Relaxed point defects in LuNi2B2C (I4/mmm)

Each is one defect in a periodic cell, named by the atoms that it adds and removes. Nearby atoms may have rearranged, and its site needn't be the most stable one. Unless it was free, the lattice is the bulk crystal's, which may come from another functional.

One interstitial H atom (B4C2HLu2Ni4), relaxed in r2SCAN with the lattice free:
13
Lattice="3.4519 3.4519 0.0497 3.4519 -3.4519 0 -5.2161 5.1397 -5.3757" pbc="T T T"
Lu -1.731 5.162 -5.193
B -0.022 3.419 -3.963
B -3.459 3.434 -3.908
Ni -0.026 1.701 -2.735
Ni -1.74 3.415 -2.735
Ni 1.717 3.426 -2.726
Ni -0.015 5.158 -2.726
H 4.189 0.726 -1.717
B 1.709 1.698 -1.568
B 1.769 -1.694 -1.494
Lu 0.015 0.005 -0.099
C 1.74 1.729 -0.079
C 1.767 -1.696 -0.01
